Relaxed structures from a DFT study of the etch step (*O)3Si(OCH3) + HF(g) + H2O(g) → (*O)2SiF(OCH3) + *OH + H2O(g) (HF breaking the Si-O back bond, with H2O as the proton's relay) on α-cristobalite SiO2(101) with 4.9 single silanols per nm²

They can include metastable forms, forms that only their symmetry keeps from distorting, and reference structures, such as a clean host or a free molecule. Many lattices were held, and may come from another functional. Learned potentials proposed many of the starting structures, and made any amorphous part.

A slab (1 C, 1 F, 21 H, 65 O and 32 Si atoms), relaxed in r2SCAN+rVV10 with the first 40 atoms held:
120
Lattice="12.8567 0 0 -2.0524 12.6918 0 0 0 25" pbc="T T F"
H 7.08 2.814 6
H 3.353 5.987 6
H -0.375 9.16 6
H 8.755 12.333 6
H 1.73 0.184 6.474
H 10.859 3.357 6.474
H 7.132 6.53 6.474
H 3.405 9.703 6.474
O 5.86 1.102 7.332
O 2.133 4.275 7.332
O 11.262 7.448 7.332
O 7.535 10.621 7.332
Si 6.589 2.542 7.355
Si 2.862 5.715 7.355
Si -0.866 8.888 7.355
Si 8.264 12.061 7.355
Si 2.254 0.295 7.843
O 9.267 0.518 7.774
Si 11.383 3.467 7.843
O 5.539 3.691 7.774
Si 7.656 6.64 7.843
O 1.812 6.864 7.774
Si 3.929 9.813 7.843
O 10.941 10.037 7.774
O 0 2.816 7.898
O 9.129 5.989 7.898
O 5.402 9.162 7.898
O 1.675 12.335 7.898
Si 5.232 0.017 8.345
O 2.383 1.84 8.29
Si 1.505 3.19 8.345
O 11.512 5.013 8.29
Si 10.634 6.363 8.345
O 7.785 8.186 8.29
Si 6.907 9.536 8.345
O 4.058 11.358 8.29
O 7.806 2.577 8.414
O 4.078 5.75 8.414
O 0.351 8.923 8.414
O 9.481 12.096 8.414
Si 5.374 4.896 8.848
Si 1.65 8.065 8.849
Si 9.107 1.72 8.855
O 10.408 2.676 8.869
O 6.684 5.842 8.867
O 2.954 9.021 8.866
Si 10.777 11.237 8.853
O -0.772 12.187 8.868
O 5.242 0.625 9.847
O 1.528 3.833 9.822
O 10.69 6.979 9.835
O 6.979 10.176 9.818
O 5.131 4.351 10.345
O 1.451 7.484 10.34
O 10.546 10.664 10.347
O 8.922 1.163 10.366
O 0.129 2.118 11.228
O 5.507 8.523 11.229
Si 4.621 0.407 11.324
Si 0.888 3.552 11.272
O 9.242 5.357 11.311
Si 10.068 6.754 11.3
Si 6.321 9.921 11.258
O 1.776 11.686 11.338
O -0.155 4.733 11.634
O 9.054 7.968 11.613
O 5.327 11.154 11.565
O 3.635 1.628 11.683
Si 9.423 1.363 11.893
Si 5.671 4.54 11.857
Si 1.969 7.668 11.862
Si 11.08 10.834 11.866
O 7.138 3.87 11.96
O 3.454 7.056 12.035
O -0.312 10.172 12.003
O 10.893 0.75 12.119
O 9.497 2.917 12.333
O 5.84 6.097 12.279
Si 4.983 7.466 12.349
O 2.08 9.229 12.275
O -1.645 12.392 12.275
O 5.814 0.397 12.424
Si 12.452 1.094 12.372
O 2.054 3.576 12.383
Si 8.644 4.288 12.358
O 11.222 6.736 12.427
O 7.473 9.922 12.389
Si 1.206 10.587 12.376
Si 5.085 12.222 12.745
Si 3.391 2.774 12.815
Si -0.311 5.864 12.793
O 0.95 6.878 12.827
Si 8.795 9.069 12.772
O 8.373 0.592 12.875
O 4.661 3.782 12.854
O 10.067 10.061 12.867
O -0.212 1.786 13.833
O 5.236 8.114 13.824
O 1.343 11.257 13.848
O 8.706 4.837 13.894
H 4.971 9.036 13.957
H 8.742 5.784 14.081
O 4.927 11.339 14.096
H 0.683 1.791 14.202
O 8.532 8.301 14.184
O 3.088 2.154 14.268
H -0.592 4.234 14.293
O -0.464 5.188 14.25
H 7.904 1.935 14.367
H 7.603 8.29 14.451
H 0.985 10.79 14.606
H 3.841 2.095 14.889
H 7.931 3.388 14.91
O 7.604 2.492 15.101
H 3.51 12.387 15.214
C 4.458 11.864 15.348
H 6.179 2.327 15.494
F 5.268 2.15 15.817
H 5.197 12.544 15.78
H 4.316 11.021 16.025

A slab (1 C, 1 F, 21 H, 65 O and 32 Si atoms), relaxed in r2SCAN+rVV10 with the first 40 atoms held:
120
Lattice="12.8567 0 0 -2.0524 12.6918 0 0 0 25" pbc="T T F"
H 7.08 2.814 6
H 3.353 5.987 6
H -0.375 9.16 6
H 8.755 12.333 6
H 1.73 0.184 6.474
H 10.859 3.357 6.474
H 7.132 6.53 6.474
H 3.405 9.703 6.474
O 5.86 1.102 7.332
O 2.133 4.275 7.332
O 11.262 7.448 7.332
O 7.535 10.621 7.332
Si 6.589 2.542 7.355
Si 2.862 5.715 7.355
Si -0.866 8.888 7.355
Si 8.264 12.061 7.355
Si 2.254 0.295 7.843
O 9.267 0.518 7.774
Si 11.383 3.467 7.843
O 5.539 3.691 7.774
Si 7.656 6.64 7.843
O 1.812 6.864 7.774
Si 3.929 9.813 7.843
O 10.941 10.037 7.774
O 0 2.816 7.898
O 9.129 5.989 7.898
O 5.402 9.162 7.898
O 1.675 12.335 7.898
Si 5.232 0.017 8.345
O 2.383 1.84 8.29
Si 1.505 3.19 8.345
O 11.512 5.013 8.29
Si 10.634 6.363 8.345
O 7.785 8.186 8.29
Si 6.907 9.536 8.345
O 4.058 11.358 8.29
O 7.806 2.577 8.414
O 4.078 5.75 8.414
O 0.351 8.923 8.414
O 9.481 12.096 8.414
Si 9.103 1.717 8.841
Si 5.375 4.894 8.844
O 10.407 2.673 8.872
O 6.683 5.844 8.867
Si 1.653 8.067 8.852
O 2.953 9.024 8.864
Si 10.774 11.236 8.851
O -0.774 12.186 8.868
O 5.294 0.622 9.84
O 1.532 3.83 9.826
O 10.716 6.988 9.827
O 6.922 10.207 9.816
O 8.896 1.117 10.334
O 5.153 4.314 10.332
O 10.517 10.661 10.341
O 1.475 7.5 10.354
O 1.744 11.681 11.248
Si 4.651 0.37 11.296
O 0.185 2.105 11.253
Si 0.92 3.552 11.29
O 9.24 5.368 11.262
Si 10.08 6.757 11.283
O 5.444 8.676 11.295
Si 6.314 10.059 11.307
O 3.674 1.624 11.607
O 9.07 7.968 11.591
O -0.129 4.72 11.667
O 5.513 11.389 11.718
Si 9.472 1.35 11.808
Si 5.69 4.548 11.838
Si 1.99 7.694 11.879
O -0.315 10.136 11.933
Si 11.077 10.806 11.851
O 10.925 0.707 12.023
O 7.161 3.886 11.994
O 3.475 7.099 12.078
O 9.562 2.914 12.197
O 5.853 6.125 12.171
Si 8.693 4.273 12.304
Si 5.02 7.508 12.345
O 2.066 9.254 12.307
Si 1.184 10.604 12.31
O -1.622 12.361 12.27
Si 12.47 1.059 12.355
O 2.102 3.583 12.39
O 11.225 6.713 12.418
O 7.523 9.937 12.378
O 5.741 0.31 12.471
Si 3.436 2.742 12.753
O 4.681 3.781 12.842
Si -0.29 5.877 12.8
O 0.966 6.89 12.832
Si 8.809 9.054 12.764
O 8.437 0.676 12.931
O 10.1 10.026 12.88
Si 4.946 12.162 13.1
H 8.477 1.276 13.784
O 12.571 1.722 13.836
O 5.369 8.057 13.836
O 4.591 10.681 13.833
O 1.232 11.361 13.76
O 8.891 4.764 13.854
H 5.176 9.021 13.886
H 8.819 5.7 14.082
H 0.603 1.846 14.195
O 3.137 2.019 14.18
O 8.524 8.27 14.164
H 3.495 1.128 14.28
O -0.408 5.238 14.281
H 11.98 4.402 14.366
H 7.577 8.193 14.358
H 0.939 10.854 14.522
F 6.935 0.215 14.593
H 8.67 3.153 14.819
O 8.61 2.192 14.974
C 4.011 10.558 15.138
H 3.525 9.579 15.186
H 3.274 11.338 15.322
H 7.775 2.021 15.426
H 4.785 10.613 15.909

A slab (1 C, 1 F, 21 H, 65 O and 32 Si atoms), relaxed in r2SCAN+rVV10 with the first 40 atoms held:
120
Lattice="12.8567 0 0 -2.0524 12.6918 0 0 0 25" pbc="T T F"
H 7.08 2.814 6
H 3.353 5.987 6
H -0.375 9.16 6
H 8.755 12.333 6
H 1.73 0.184 6.474
H 10.859 3.357 6.474
H 7.132 6.53 6.474
H 3.405 9.703 6.474
O 5.86 1.102 7.332
O 2.133 4.275 7.332
O 11.262 7.448 7.332
O 7.535 10.621 7.332
Si 6.589 2.542 7.355
Si 2.862 5.715 7.355
Si -0.866 8.888 7.355
Si 8.264 12.061 7.355
Si 2.254 0.295 7.843
O 9.267 0.518 7.774
Si 11.383 3.467 7.843
O 5.539 3.691 7.774
Si 7.656 6.64 7.843
O 1.812 6.864 7.774
Si 3.929 9.813 7.843
O 10.941 10.037 7.774
O 0 2.816 7.898
O 9.129 5.989 7.898
O 5.402 9.162 7.898
O 1.675 12.335 7.898
Si 5.232 0.017 8.345
O 2.383 1.84 8.29
Si 1.505 3.19 8.345
O 11.512 5.013 8.29
Si 10.634 6.363 8.345
O 7.785 8.186 8.29
Si 6.907 9.536 8.345
O 4.058 11.358 8.29
O 7.806 2.577 8.414
O 4.078 5.75 8.414
O 0.351 8.923 8.414
O 9.481 12.096 8.414
Si 9.102 1.717 8.841
Si 5.375 4.894 8.844
O 10.406 2.672 8.872
O 6.684 5.842 8.866
Si 1.653 8.067 8.852
O 2.953 9.025 8.865
Si 10.774 11.236 8.852
O -0.775 12.187 8.868
O 5.29 0.624 9.839
O 1.533 3.831 9.826
O 10.717 6.986 9.827
O 6.924 10.207 9.817
O 8.894 1.117 10.334
O 5.153 4.313 10.331
O 10.516 10.663 10.341
O 1.478 7.5 10.354
O 0.185 2.105 11.249
O 1.739 11.683 11.25
Si 4.647 0.372 11.296
Si 0.92 3.552 11.289
O 9.234 5.37 11.262
Si 10.078 6.757 11.282
O 5.441 8.677 11.294
Si 6.313 10.059 11.308
O 3.67 1.625 11.61
O 9.07 7.971 11.586
O -0.131 4.72 11.665
O 5.515 11.391 11.718
Si 9.469 1.351 11.808
Si 5.688 4.55 11.837
Si 1.989 7.695 11.88
O -0.317 10.137 11.934
Si 11.074 10.807 11.852
O 10.923 0.71 12.021
O 7.158 3.885 11.994
O 3.473 7.1 12.086
O 9.558 2.915 12.197
O 5.852 6.127 12.168
Si 8.689 4.274 12.304
Si 5.019 7.509 12.346
O 2.066 9.256 12.307
Si 1.182 10.605 12.312
O -1.625 12.362 12.272
Si 12.469 1.061 12.351
O 2.098 3.584 12.393
O 11.22 6.71 12.419
O 7.519 9.932 12.383
O 5.741 0.311 12.466
Si 3.433 2.745 12.755
O 4.678 3.784 12.841
Si -0.293 5.876 12.799
O 0.959 6.894 12.829
Si 8.808 9.052 12.764
O 8.439 0.674 12.934
O 10.097 10.026 12.879
Si 4.948 12.169 13.099
H 8.479 1.277 13.788
O 12.572 1.729 13.831
O 5.373 8.058 13.837
O 4.601 10.689 13.84
O 1.233 11.358 13.764
O 8.884 4.767 13.853
H 5.184 9.022 13.888
H 8.846 5.706 14.075
H 0.605 1.829 14.196
O 3.137 2.026 14.184
O 8.53 8.261 14.161
H 3.512 1.144 14.297
O -0.412 5.234 14.278
H 12.043 4.363 14.351
H 7.583 8.179 14.358
H 0.962 10.84 14.528
F 6.923 0.231 14.589
H 8.69 3.151 14.811
O 8.617 2.191 14.97
C 4.015 10.568 15.143
H 3.511 9.598 15.182
H 3.294 11.362 15.331
H 7.774 2.032 15.412
H 4.79 10.603 15.915

A slab (1 C, 1 F, 21 H, 65 O and 32 Si atoms), relaxed in r2SCAN+rVV10 with the first 40 atoms held:
120
Lattice="12.8567 0 0 -2.0524 12.6918 0 0 0 25" pbc="T T F"
H 7.08 2.814 6
H 3.353 5.987 6
H -0.375 9.16 6
H 8.755 12.333 6
H 1.73 0.184 6.474
H 10.859 3.357 6.474
H 7.132 6.53 6.474
H 3.405 9.703 6.474
O 5.86 1.102 7.332
O 2.133 4.275 7.332
O 11.262 7.448 7.332
O 7.535 10.621 7.332
Si 6.589 2.542 7.355
Si 2.862 5.715 7.355
Si -0.866 8.888 7.355
Si 8.264 12.061 7.355
Si 2.254 0.295 7.843
O 9.267 0.518 7.774
Si 11.383 3.467 7.843
O 5.539 3.691 7.774
Si 7.656 6.64 7.843
O 1.812 6.864 7.774
Si 3.929 9.813 7.843
O 10.941 10.037 7.774
O 0 2.816 7.898
O 9.129 5.989 7.898
O 5.402 9.162 7.898
O 1.675 12.335 7.898
Si 5.232 0.017 8.345
O 2.383 1.84 8.29
Si 1.505 3.19 8.345
O 11.512 5.013 8.29
Si 10.634 6.363 8.345
O 7.785 8.186 8.29
Si 6.907 9.536 8.345
O 4.058 11.358 8.29
O 7.806 2.577 8.414
O 4.078 5.75 8.414
O 0.351 8.923 8.414
O 9.481 12.096 8.414
Si 9.11 1.721 8.841
Si 5.373 4.892 8.849
O 10.407 2.683 8.861
O 6.68 5.843 8.866
Si 1.648 8.063 8.85
O 2.952 9.02 8.868
Si 10.769 11.237 8.85
O -0.771 12.179 8.869
O 1.556 3.85 9.813
O 10.741 6.994 9.822
O 6.891 10.172 9.842
O 5.3 0.567 9.874
O 8.96 1.132 10.328
O 5.142 4.303 10.335
O 1.437 7.467 10.335
O 10.461 10.689 10.34
O 0.232 2.082 11.2
O 9.112 5.488 11.218
O 1.728 11.587 11.214
Si 4.612 0.286 11.308
Si 0.935 3.539 11.264
Si 10.073 6.787 11.265
O 5.494 8.505 11.284
Si 6.308 9.91 11.326
O 3.633 1.533 11.614
O -0.144 4.674 11.642
O 9.151 8.066 11.564
Si 9.489 1.483 11.811
Si 5.692 4.465 11.848
Si 11.023 10.839 11.846
O 5.388 11.145 11.825
Si 1.928 7.634 11.867
O -0.399 10.105 11.888
O 7.177 3.84 11.96
O 3.422 7.051 12.04
O 10.934 0.803 12.067
O 9.677 3.078 12.067
Si 12.489 1.099 12.345
Si 8.685 4.334 12.258
O 5.8 6.024 12.264
O 1.951 9.186 12.308
Si 1.099 10.549 12.28
O -1.627 12.382 12.273
O 2.123 3.574 12.362
O 11.186 6.645 12.424
Si 4.965 7.405 12.364
O 7.486 9.872 12.427
O 5.637 0.163 12.568
Si 3.411 2.675 12.741
O 8.368 0.916 12.808
O 4.705 3.644 12.838
Si -0.331 5.801 12.796
O 0.922 6.819 12.825
Si 8.828 9.065 12.786
O 10.053 10.111 12.92
Si 4.644 11.757 13.12
H 8.32 1.373 13.685
O 1.075 11.357 13.709
O -0.178 1.803 13.803
O 8.821 4.844 13.806
O 3.92 10.419 13.77
O 5.224 7.991 13.858
H 4.823 8.882 13.937
H 8.878 5.787 14.006
H 0.732 1.88 14.127
H 3.307 1.018 14.209
O 3.058 1.951 14.161
O 8.598 8.211 14.155
H 12.136 4.204 14.3
O -0.457 5.13 14.259
H 7.674 8.179 14.439
H 0.509 10.984 14.391
F 5.294 12.277 14.479
H 8.406 3.322 14.875
O 8.253 2.379 15.059
C 3.463 10.388 15.129
H 2.726 9.586 15.208
H 3.001 11.333 15.419
H 7.377 2.325 15.453
H 4.3 10.183 15.802

A slab (1 C, 1 F, 21 H, 65 O and 32 Si atoms), relaxed in r2SCAN+rVV10 with the first 40 atoms held:
120
Lattice="12.8567 0 0 -2.0524 12.6918 0 0 0 25" pbc="T T F"
H 7.08 2.814 6
H 3.353 5.987 6
H -0.375 9.16 6
H 8.755 12.333 6
H 1.73 0.184 6.474
H 10.859 3.357 6.474
H 7.132 6.53 6.474
H 3.405 9.703 6.474
O 5.86 1.102 7.332
O 2.133 4.275 7.332
O 11.262 7.448 7.332
O 7.535 10.621 7.332
Si 6.589 2.542 7.355
Si 2.862 5.715 7.355
Si -0.866 8.888 7.355
Si 8.264 12.061 7.355
Si 2.254 0.295 7.843
O 9.267 0.518 7.774
Si 11.383 3.467 7.843
O 5.539 3.691 7.774
Si 7.656 6.64 7.843
O 1.812 6.864 7.774
Si 3.929 9.813 7.843
O 10.941 10.037 7.774
O 0 2.816 7.898
O 9.129 5.989 7.898
O 5.402 9.162 7.898
O 1.675 12.335 7.898
Si 5.232 0.017 8.345
O 2.383 1.84 8.29
Si 1.505 3.19 8.345
O 11.512 5.013 8.29
Si 10.634 6.363 8.345
O 7.785 8.186 8.29
Si 6.907 9.536 8.345
O 4.058 11.358 8.29
O 7.806 2.577 8.414
O 4.078 5.75 8.414
O 0.351 8.923 8.414
O 9.481 12.096 8.414
Si 9.111 1.722 8.843
Si 5.372 4.892 8.847
O 10.407 2.684 8.86
O 6.68 5.842 8.867
Si 1.647 8.062 8.851
O 2.953 9.019 8.869
Si 10.769 11.237 8.851
O -0.771 12.179 8.87
O 1.552 3.84 9.818
O 10.753 7.009 9.815
O 6.893 10.167 9.844
O 5.306 0.559 9.878
O 8.967 1.144 10.333
O 5.126 4.303 10.332
O 1.432 7.464 10.334
O 10.458 10.691 10.341
O 0.239 2.076 11.228
O 9.132 5.484 11.183
O 1.737 11.574 11.216
Si 4.625 0.27 11.313
Si 0.947 3.53 11.276
Si 10.083 6.789 11.253
O 5.508 8.478 11.275
Si 6.309 9.891 11.322
O 3.643 1.516 11.618
O 9.15 8.058 11.559
O -0.131 4.664 11.661
Si 9.48 1.499 11.823
Si 5.698 4.458 11.834
Si 11.017 10.835 11.849
O 5.368 11.11 11.82
O 7.189 3.848 11.916
Si 1.925 7.627 11.866
O -0.402 10.106 11.885
O 3.42 7.045 12.029
O 10.919 0.805 12.079
O 9.685 3.092 12.082
Si 8.692 4.352 12.24
O 5.793 6.01 12.275
O 1.942 9.177 12.312
Si 1.096 10.543 12.284
O -1.643 12.376 12.287
Si 12.475 1.094 12.363
O 2.152 3.568 12.36
O 11.192 6.643 12.415
Si 4.962 7.394 12.362
O 7.483 9.861 12.427
O 5.645 0.145 12.579
Si 3.43 2.658 12.744
O 8.342 0.945 12.802
O 4.747 3.607 12.842
Si -0.33 5.8 12.803
O 0.928 6.81 12.832
Si 8.825 9.054 12.783
O 10.05 10.099 12.92
Si 4.635 11.714 13.123
H 8.1 1.486 13.594
O 1.069 11.357 13.708
O -0.207 1.791 13.826
O 8.789 4.894 13.778
O 3.881 10.398 13.778
O 5.21 7.986 13.854
H 4.793 8.869 13.938
H 8.835 5.842 13.962
O 8.595 8.187 14.145
H 3.315 1.003 14.215
H 0.697 1.891 14.154
O 3.095 1.943 14.17
H 12.022 4.257 14.326
O -0.465 5.146 14.273
H 0.515 10.98 14.398
F 5.36 12.195 14.45
H 6.542 2.721 14.471
H 7.679 8.184 14.453
H 7.87 3.432 14.748
O 7.447 2.558 14.768
C 3.445 10.382 15.145
H 2.709 9.581 15.242
H 2.988 11.33 15.431
H 4.292 10.183 15.807

A slab (1 C, 1 F, 21 H, 65 O and 32 Si atoms), relaxed in r2SCAN+rVV10 with the first 40 atoms held:
120
Lattice="12.8567 0 0 -2.0524 12.6918 0 0 0 25" pbc="T T F"
H 7.08 2.814 6
H 3.353 5.987 6
H -0.375 9.16 6
H 8.755 12.333 6
H 1.73 0.184 6.474
H 10.859 3.357 6.474
H 7.132 6.53 6.474
H 3.405 9.703 6.474
O 5.86 1.102 7.332
O 2.133 4.275 7.332
O 11.262 7.448 7.332
O 7.535 10.621 7.332
Si 6.589 2.542 7.355
Si 2.862 5.715 7.355
Si -0.866 8.888 7.355
Si 8.264 12.061 7.355
Si 2.254 0.295 7.843
O 9.267 0.518 7.774
Si 11.383 3.467 7.843
O 5.539 3.691 7.774
Si 7.656 6.64 7.843
O 1.812 6.864 7.774
Si 3.929 9.813 7.843
O 10.941 10.037 7.774
O 0 2.816 7.898
O 9.129 5.989 7.898
O 5.402 9.162 7.898
O 1.675 12.335 7.898
Si 5.232 0.017 8.345
O 2.383 1.84 8.29
Si 1.505 3.19 8.345
O 11.512 5.013 8.29
Si 10.634 6.363 8.345
O 7.785 8.186 8.29
Si 6.907 9.536 8.345
O 4.058 11.358 8.29
O 7.806 2.577 8.414
O 4.078 5.75 8.414
O 0.351 8.923 8.414
O 9.481 12.096 8.414
Si 9.105 1.722 8.847
Si 5.377 4.891 8.843
O 10.409 2.674 8.866
O 6.68 5.847 8.866
Si 1.652 8.064 8.855
O 2.954 9.022 8.866
Si 10.78 11.238 8.856
O -0.773 12.193 8.867
O 5.24 0.659 9.825
O 1.554 3.818 9.829
O 10.683 6.996 9.826
O 6.894 10.184 9.831
O 8.904 1.15 10.344
O 5.167 4.278 10.319
O 1.476 7.475 10.35
O 10.58 10.67 10.356
Si 4.598 0.399 11.278
O 0.117 2.159 11.27
Si 0.909 3.571 11.282
O 9.278 5.322 11.275
Si 10.046 6.743 11.281
O 5.527 8.496 11.284
Si 6.291 9.92 11.306
O 1.801 11.656 11.271
O 3.564 1.586 11.645
O -0.103 4.783 11.611
O 9.018 7.941 11.611
O 5.267 11.098 11.739
Si 5.73 4.475 11.821
Si 9.45 1.349 11.854
Si 1.995 7.662 11.877
Si 11.098 10.847 11.884
O 10.91 0.692 12.026
O 7.194 3.815 11.974
O 3.468 7.035 12.081
O -0.285 10.216 12.058
O 5.877 6.04 12.178
O 9.589 2.903 12.272
O 2.107 9.227 12.258
O -1.634 12.406 12.296
O 5.79 0.452 12.372
Si 12.439 1.09 12.371
O 2.07 3.578 12.412
Si 8.704 4.258 12.353
O 11.212 6.767 12.403
Si 5.014 7.395 12.365
O 7.493 9.949 12.386
Si 1.251 10.591 12.372
O 8.415 0.58 12.83
Si 3.414 2.752 12.765
O 4.701 3.72 12.812
Si -0.322 5.901 12.765
O 0.963 6.876 12.844
Si 8.793 9.064 12.757
Si 5.061 12.321 12.779
O 10.073 10.049 12.851
O 8.834 4.961 13.812
O -0.184 1.686 13.865
O 5.213 7.965 13.872
O 1.376 11.236 13.857
H -0.385 2.613 14.041
O -0.563 5.137 14.183
H 6.124 7.963 14.199
O 8.434 8.338 14.171
O 3.329 2.122 14.267
H 8.788 7.451 14.308
H 2.255 11.263 14.253
O 4.718 11.847 14.304
H 2.558 1.582 14.478
H 8.33 4.486 14.511
H 11.393 5.185 14.521
H 6.69 11.528 14.939
H 5.602 10.109 15.007
H 6.137 0.812 15.083
H 4.948 1.823 15.093
C 5.674 11.186 15.156
H 6.741 2.753 15.436
O 5.827 1.645 15.48
F 7.374 3.527 15.475
H 5.423 11.434 16.188

A slab (1 C, 1 F, 21 H, 65 O and 32 Si atoms), relaxed in r2SCAN+rVV10 with the first 40 atoms held:
120
Lattice="12.8567 0 0 -2.0524 12.6918 0 0 0 25" pbc="T T F"
H 7.08 2.814 6
H 3.353 5.987 6
H -0.375 9.16 6
H 8.755 12.333 6
H 1.73 0.184 6.474
H 10.859 3.357 6.474
H 7.132 6.53 6.474
H 3.405 9.703 6.474
O 5.86 1.102 7.332
O 2.133 4.275 7.332
O 11.262 7.448 7.332
O 7.535 10.621 7.332
Si 6.589 2.542 7.355
Si 2.862 5.715 7.355
Si -0.866 8.888 7.355
Si 8.264 12.061 7.355
Si 2.254 0.295 7.843
O 9.267 0.518 7.774
Si 11.383 3.467 7.843
O 5.539 3.691 7.774
Si 7.656 6.64 7.843
O 1.812 6.864 7.774
Si 3.929 9.813 7.843
O 10.941 10.037 7.774
O 0 2.816 7.898
O 9.129 5.989 7.898
O 5.402 9.162 7.898
O 1.675 12.335 7.898
Si 5.232 0.017 8.345
O 2.383 1.84 8.29
Si 1.505 3.19 8.345
O 11.512 5.013 8.29
Si 10.634 6.363 8.345
O 7.785 8.186 8.29
Si 6.907 9.536 8.345
O 4.058 11.358 8.29
O 7.806 2.577 8.414
O 4.078 5.75 8.414
O 0.351 8.923 8.414
O 9.481 12.096 8.414
Si 9.105 1.721 8.849
Si 5.377 4.892 8.845
O 10.409 2.674 8.866
O 6.681 5.846 8.866
Si 1.652 8.063 8.855
O 2.953 9.022 8.866
Si 10.78 11.238 8.856
O -0.773 12.193 8.867
O 5.238 0.663 9.822
O 1.55 3.817 9.83
O 10.684 6.996 9.826
O 6.894 10.184 9.83
O 8.902 1.153 10.347
O 5.166 4.289 10.325
O 1.473 7.472 10.348
O 10.583 10.671 10.357
Si 4.593 0.403 11.274
O 0.106 2.16 11.269
Si 0.902 3.571 11.281
O 9.281 5.315 11.272
Si 10.045 6.74 11.279
O 5.532 8.491 11.282
Si 6.29 9.918 11.303
O 1.802 11.657 11.267
O 3.557 1.586 11.641
O -0.109 4.785 11.61
O 9.013 7.936 11.607
O 5.266 11.095 11.738
Si 5.723 4.481 11.832
Si 9.441 1.346 11.86
Si 1.992 7.661 11.874
Si 11.098 10.85 11.886
O 10.902 0.692 12.034
O 7.188 3.823 11.979
O 3.464 7.035 12.079
O -0.285 10.223 12.066
O 5.867 6.043 12.204
O 9.578 2.9 12.282
O 2.105 9.227 12.251
O -1.642 12.408 12.299
O 5.787 0.457 12.365
Si 12.431 1.093 12.373
O 2.062 3.576 12.411
Si 8.7 4.26 12.354
O 11.208 6.768 12.403
Si 5.007 7.402 12.373
O 7.496 9.948 12.381
Si 1.253 10.594 12.371
O 8.407 0.571 12.836
Si 3.405 2.75 12.764
O 4.693 3.715 12.814
Si -0.325 5.902 12.765
O 0.959 6.877 12.843
Si 8.794 9.06 12.752
O 10.073 10.045 12.848
Si 5.051 12.316 12.777
O 8.834 4.971 13.811
O -0.189 1.691 13.865
O 5.183 7.999 13.871
O 1.39 11.236 13.856
H -0.387 2.619 14.039
O -0.565 5.139 14.183
H 6.089 8.045 14.206
O 8.437 8.335 14.166
H 2.28 11.298 14.225
O 3.314 2.112 14.263
H 8.76 7.433 14.285
O 4.679 11.825 14.29
H 2.543 1.568 14.464
H 8.293 4.521 14.498
H 11.391 5.19 14.524
H 6.512 10.849 14.614
H 6.112 0.805 15.085
H 4.906 1.793 15.094
C 5.602 11.127 15.15
H 6.639 2.791 15.387
F 7.197 3.62 15.384
O 5.79 1.634 15.48
H 5.112 10.225 15.515
H 5.861 11.778 15.987

A slab (1 C, 1 F, 21 H, 65 O and 32 Si atoms), relaxed in r2SCAN+rVV10 with the first 40 atoms held:
120
Lattice="12.8567 0 0 -2.0524 12.6918 0 0 0 25" pbc="T T F"
H 7.08 2.814 6
H 3.353 5.987 6
H -0.375 9.16 6
H 8.755 12.333 6
H 1.73 0.184 6.474
H 10.859 3.357 6.474
H 7.132 6.53 6.474
H 3.405 9.703 6.474
O 5.86 1.102 7.332
O 2.133 4.275 7.332
O 11.262 7.448 7.332
O 7.535 10.621 7.332
Si 6.589 2.542 7.355
Si 2.862 5.715 7.355
Si -0.866 8.888 7.355
Si 8.264 12.061 7.355
Si 2.254 0.295 7.843
O 9.267 0.518 7.774
Si 11.383 3.467 7.843
O 5.539 3.691 7.774
Si 7.656 6.64 7.843
O 1.812 6.864 7.774
Si 3.929 9.813 7.843
O 10.941 10.037 7.774
O 0 2.816 7.898
O 9.129 5.989 7.898
O 5.402 9.162 7.898
O 1.675 12.335 7.898
Si 5.232 0.017 8.345
O 2.383 1.84 8.29
Si 1.505 3.19 8.345
O 11.512 5.013 8.29
Si 10.634 6.363 8.345
O 7.785 8.186 8.29
Si 6.907 9.536 8.345
O 4.058 11.358 8.29
O 7.806 2.577 8.414
O 4.078 5.75 8.414
O 0.351 8.923 8.414
O 9.481 12.096 8.414
Si 9.109 1.722 8.848
Si 5.378 4.891 8.85
O 10.408 2.679 8.866
O 6.679 5.848 8.866
Si 1.65 8.065 8.857
O 2.955 9.02 8.864
Si 10.778 11.237 8.854
O -0.774 12.191 8.866
O 5.229 0.651 9.833
O 1.524 3.861 9.806
O 10.666 7.024 9.814
O 6.921 10.166 9.83
O 5.204 4.284 10.342
O 10.555 10.665 10.347
O 8.945 1.153 10.354
O 1.46 7.494 10.356
O 0.128 2.181 11.248
O 9.157 5.408 11.212
Si 4.585 0.427 11.296
Si 0.873 3.62 11.255
Si 9.981 6.805 11.25
O 5.439 8.589 11.324
Si 6.267 9.978 11.29
O 1.76 11.703 11.322
O 3.587 1.651 11.648
O -0.174 4.803 11.59
O 8.979 8.023 11.58
O 5.314 11.244 11.6
Si 9.447 1.426 11.868
Si 5.684 4.543 11.865
Si 1.93 7.707 11.897
Si 11.072 10.868 11.871
O -0.325 10.218 12.047
O 3.399 7.082 12.133
O 10.901 0.8 12.156
O 9.567 3 12.201
O 7.154 3.934 12.171
O 5.792 6.116 12.175
O -1.649 12.435 12.237
O 2.065 3.696 12.344
O 2.048 9.268 12.28
O 5.77 0.458 12.401
Si 12.466 1.137 12.385
Si 8.705 4.355 12.357
O 11.131 6.792 12.386
Si 4.938 7.475 12.4
O 7.442 10 12.402
Si 1.192 10.634 12.415
Si -0.403 5.926 12.739
Si 3.339 2.799 12.77
O 0.872 6.913 12.834
Si 8.753 9.123 12.751
Si 5.074 12.347 12.758
O 8.357 0.726 12.851
O 4.674 3.742 12.862
O 10.028 10.11 12.851
O -0.143 1.809 13.847
O 8.946 5.013 13.827
O 5.147 8.016 13.911
O 1.219 11.252 13.902
H 9.861 4.988 14.149
O -0.781 5.201 14.15
H 0.772 1.782 14.173
O 2.915 2.187 14.201
H 6.109 2.855 14.223
H 6.059 8.075 14.225
O 8.393 8.386 14.158
O 4.846 11.714 14.218
H 8.794 7.526 14.333
H 2.002 11.659 14.296
H 7.292 1.885 14.352
H -0.356 4.359 14.351
H 3.501 1.558 14.672
O 6.519 2.219 14.831
H 6.298 10.36 14.842
H 5.503 1.186 15.151
C 5.84 11.3 15.155
F 4.71 0.624 15.345
H 6.62 12.062 15.257
H 5.344 11.158 16.115
